Relaxed structures from a DFT study of the reaction H* + H* → H2(g) (recombinative desorption) at the two atoms of one dimer (Si-H and Si-H) on H-covered Si(001)-2×1, with one Sn atom in the nearest like top site that isn't bonded to the site

They can include metastable forms and reference structures, such as a clean host or a free molecule. Learned potentials proposed many of the starting structures, and made any amorphous part.

A slab (H48Si111Sn), relaxed in r2SCAN+rVV10 with the first 64 atoms held:
160
Lattice="15.3748 0 0 0 15.3748 0 0 0 25" pbc="T T F"
H 1.922 0.789 6
H 5.766 0.789 6
H 9.609 0.789 6
H 13.453 0.789 6
H 1.922 3.055 6
H 5.766 3.055 6
H 9.609 3.055 6
H 13.453 3.055 6
H 1.922 4.633 6
H 5.766 4.633 6
H 9.609 4.633 6
H 13.453 4.633 6
H 1.922 6.899 6
H 5.766 6.899 6
H 9.609 6.899 6
H 13.453 6.899 6
H 1.922 8.476 6
H 5.766 8.476 6
H 9.609 8.476 6
H 13.453 8.476 6
H 1.922 10.742 6
H 5.766 10.742 6
H 9.609 10.742 6
H 13.453 10.742 6
H 1.922 12.32 6
H 5.766 12.32 6
H 9.609 12.32 6
H 13.453 12.32 6
H 1.922 14.586 6
H 5.766 14.586 6
H 9.609 14.586 6
H 13.453 14.586 6
Si 1.922 1.922 6.968
Si 5.766 1.922 6.968
Si 9.609 1.922 6.968
Si 13.453 1.922 6.968
Si 1.922 5.766 6.968
Si 5.766 5.766 6.968
Si 9.609 5.766 6.968
Si 13.453 5.766 6.968
Si 1.922 9.609 6.968
Si 5.766 9.609 6.968
Si 9.609 9.609 6.968
Si 13.453 9.609 6.968
Si 1.922 13.453 6.968
Si 5.766 13.453 6.968
Si 9.609 13.453 6.968
Si 13.453 13.453 6.968
Si 0 1.922 8.327
Si 3.844 1.922 8.327
Si 7.687 1.922 8.327
Si 11.531 1.922 8.327
Si 0 5.766 8.327
Si 3.844 5.766 8.327
Si 7.687 5.766 8.327
Si 11.531 5.766 8.327
Si 0 9.609 8.327
Si 3.844 9.609 8.327
Si 7.687 9.609 8.327
Si 11.531 9.609 8.327
Si 0 13.453 8.327
Si 3.844 13.453 8.327
Si 7.687 13.453 8.327
Si 11.531 13.453 8.327
Si 7.659 0.001 9.687
Si 11.563 0 9.684
Si 15.344 -0.001 9.681
Si 3.878 3.844 9.687
Si 7.655 3.844 9.687
Si 11.556 3.844 9.691
Si 15.339 3.844 9.684
Si 3.874 7.689 9.68
Si 7.659 7.686 9.687
Si 11.563 7.687 9.684
Si 15.344 7.689 9.681
Si 3.875 11.531 9.682
Si 7.655 11.531 9.682
Si 11.568 11.531 9.68
Si 15.343 11.531 9.683
Si 3.874 15.373 9.68
Si 9.614 11.531 10.949
Si 1.922 -0.001 10.957
Si 9.614 0.009 10.969
Si 1.92 3.844 10.957
Si 9.601 3.844 10.976
Si 1.922 7.688 10.957
Si 9.614 7.678 10.969
Si 1.922 11.531 10.958
Si 5.769 3.844 11.133
Si 13.45 3.844 11.128
Si 5.761 7.694 11.117
Si 13.456 7.692 11.119
Si 5.763 11.531 11.121
Si 13.455 11.531 11.123
Si 5.761 15.368 11.117
Si 13.456 15.371 11.119
Si 1.919 1.921 12.272
Si 9.604 1.927 12.303
Si 1.919 5.766 12.272
Si 9.604 5.76 12.303
Si 1.922 9.61 12.273
Si 9.614 9.612 12.268
Si 9.614 13.45 12.268
Si 1.923 13.453 12.274
Si 5.752 1.907 12.52
Si 13.456 1.912 12.52
Si 5.752 5.78 12.52
Si 13.456 5.775 12.52
Si 5.764 9.613 12.524
Si 13.456 9.61 12.524
Si 5.764 13.449 12.524
Si 13.456 13.452 12.524
Si 7.767 1.833 13.766
Si 0.107 1.919 13.765
Si 3.729 1.919 13.766
Si 11.439 1.917 13.777
Si 0.107 5.768 13.765
Si 3.729 5.768 13.766
Si 11.439 5.771 13.777
Si 7.767 5.854 13.766
Si 0.11 9.61 13.766
Si 3.734 9.61 13.767
Si 7.799 9.636 13.756
Si 11.425 9.612 13.763
Si 7.799 13.426 13.755
Si 11.425 13.45 13.762
Si 0.11 13.452 13.766
Si 3.734 13.452 13.768
Si 0.716 -0.001 14.986
Si 0.715 3.844 14.982
Si 3.124 3.844 14.984
Si 11.003 3.844 15.048
Si 0.716 7.688 14.986
Si 3.123 7.689 14.987
Si 8.405 7.743 14.985
Si 10.814 7.697 14.989
Si 0.717 11.531 14.986
Si 3.126 11.531 14.987
Si 8.411 11.531 14.985
Si 10.818 11.531 14.986
Si 8.405 15.319 14.985
Si 3.124 15.373 14.988
Si 10.815 15.365 14.989
Sn 8.384 3.844 15.237
H 3.66 0.001 16.381
H 0.18 3.844 16.377
H 3.659 3.844 16.378
H 11.689 3.844 16.373
H 0.179 7.688 16.379
H 3.66 7.688 16.381
H 7.866 7.734 16.378
H 11.346 7.707 16.384
H 0.181 11.53 16.38
H 3.661 11.531 16.381
H 7.868 11.531 16.375
H 11.356 11.531 16.378
H 7.866 15.326 16.378
H 0.179 15.373 16.38
H 11.346 15.355 16.384
H 7.75 3.844 16.832
